Relaxed structures: Fm-3m Ca(111) on P63/mmc Sr(0001)

9 cells of Ca(111) on 7 of Sr(0001), with [1-10] along [5-4-10]; the film is strained by −4.0% and −4.0% in the plane and +0.6% along its normal. The learned potential PET-MAD placed the film on the substrate, for up to three pairs of terminations. DFT then relaxed up to 6 Å on each side of the interface, with the rest of the substrate held and the rest of the film rigid, and the same atoms of each slab alone.

The interface (Ca36Sr28), relaxed in r2SCAN+rVV10:
64
Lattice="-2.1377 11.1079 0 -8.5509 -7.4053 0 0 0 38.4" pbc="T T F"
Sr -8.542 -4.934 7.428
Sr -6.404 -1.231 7.428
Sr -2.129 -1.231 7.428
Sr -8.542 2.471 7.428
Sr -4.266 2.471 7.428
Sr -6.404 6.174 7.428
Sr -2.129 6.174 7.428
Sr -8.543 -2.46 10.877
Sr -4.267 -2.46 10.877
Sr -6.405 1.243 10.877
Sr -2.13 1.243 10.877
Sr -8.543 4.946 10.877
Sr -4.267 4.946 10.877
Sr -2.13 8.648 10.877
Sr -8.533 -4.931 14.39
Sr -6.426 -1.222 14.352
Sr -2.161 -1.208 14.378
Sr -8.57 2.467 14.388
Sr -4.29 2.489 14.402
Sr -6.403 6.177 14.393
Sr -2.155 6.167 14.41
Sr -8.516 -2.383 17.908
Sr -4.316 -2.446 17.861
Sr -6.342 1.215 17.88
Sr -2.041 1.305 17.89
Sr -8.513 4.899 17.893
Sr -2.175 8.712 17.892
Sr -4.274 4.965 17.983
Ca -6.315 -1.168 21.289
Ca -10.591 3.778 21.287
Ca -4.779 8.721 21.325
Ca -5.536 -4.759 21.354
Ca -9.206 -3.74 21.398
Ca -9.801 -0.006 21.372
Ca -3.593 1.315 21.364
Ca -7.081 2.656 21.36
Ca -4.146 5.026 21.617
Ca -4.845 -2.774 24.546
Ca -2.014 -0.3 24.544
Ca -7.699 -5.27 24.569
Ca -8.431 -1.583 24.563
Ca -5.612 0.921 24.558
Ca -9.16 2.148 24.562
Ca -2.731 3.363 24.637
Ca -6.306 4.621 24.621
Ca -3.43 7.104 24.622
Ca -6.998 -3.201 27.793
Ca -4.148 -0.732 27.793
Ca -7.711 0.502 27.793
Ca -1.298 1.736 27.793
Ca -4.861 2.97 27.793
Ca -8.424 4.205 27.793
Ca -2.01 5.439 27.793
Ca -5.573 6.673 27.793
Ca -2.723 9.141 27.793
Ca -9.137 -3.608 30.972
Ca -6.286 -1.139 30.972
Ca -9.849 0.095 30.972
Ca -3.436 1.329 30.972
Ca -6.999 2.563 30.972
Ca -10.562 3.798 30.972
Ca -4.149 5.032 30.972
Ca -7.711 6.266 30.972
Ca -4.861 8.734 30.972

The slab of P63/mmc Sr(0001) alone (Sr28), relaxed in r2SCAN+rVV10:
28
Lattice="-2.1377 11.1079 0 -8.5509 -7.4053 0 0 0 24" pbc="T T F"
Sr -8.542 -4.934 6.796
Sr -6.404 -1.231 6.796
Sr -2.129 -1.231 6.796
Sr -8.542 2.471 6.796
Sr -4.266 2.471 6.796
Sr -6.404 6.174 6.796
Sr -2.129 6.174 6.796
Sr -8.543 -2.46 10.244
Sr -4.267 -2.46 10.244
Sr -6.405 1.243 10.244
Sr -2.13 1.243 10.244
Sr -8.543 4.946 10.244
Sr -4.267 4.946 10.244
Sr -2.13 8.648 10.244
Sr -8.555 -4.941 13.758
Sr -6.417 -1.239 13.758
Sr -2.142 -1.239 13.758
Sr -8.555 2.464 13.758
Sr -4.279 2.464 13.758
Sr -6.417 6.167 13.758
Sr -2.142 6.167 13.758
Sr -8.546 -2.467 17.204
Sr -4.27 -2.467 17.204
Sr -6.408 1.236 17.204
Sr -2.133 1.236 17.204
Sr -8.546 4.939 17.204
Sr -4.271 4.939 17.204
Sr -2.133 8.641 17.204

The strained slab of Fm-3m Ca(111) alone (Ca36), relaxed in r2SCAN+rVV10:
36
Lattice="-2.1377 11.1079 0 -8.5509 -7.4053 0 0 0 23.04" pbc="T T F"
Ca -9.15 -3.613 6.742
Ca -6.301 -1.147 6.739
Ca -9.866 0.09 6.742
Ca -3.446 1.322 6.741
Ca -7.012 2.553 6.741
Ca -10.576 3.79 6.739
Ca -7.728 6.254 6.741
Ca -4.878 8.727 6.738
Ca -4.164 5.024 6.764
Ca -7.717 -5.254 9.904
Ca -4.868 -2.784 9.9
Ca -8.431 -1.551 9.903
Ca -2.018 -0.316 9.902
Ca -5.582 0.918 9.902
Ca -9.145 2.151 9.904
Ca -2.728 3.385 9.91
Ca -6.295 4.619 9.91
Ca -3.443 7.09 9.91
Ca -6.998 -3.201 13.123
Ca -4.148 -0.732 13.123
Ca -7.711 0.502 13.123
Ca -1.298 1.736 13.123
Ca -4.861 2.97 13.123
Ca -8.424 4.205 13.123
Ca -2.01 5.439 13.123
Ca -5.573 6.673 13.123
Ca -2.723 9.141 13.123
Ca -9.137 -3.608 16.302
Ca -6.286 -1.139 16.302
Ca -9.849 0.095 16.302
Ca -3.436 1.329 16.302
Ca -6.999 2.563 16.302
Ca -10.562 3.798 16.302
Ca -4.149 5.032 16.302
Ca -7.711 6.266 16.302
Ca -4.861 8.734 16.302
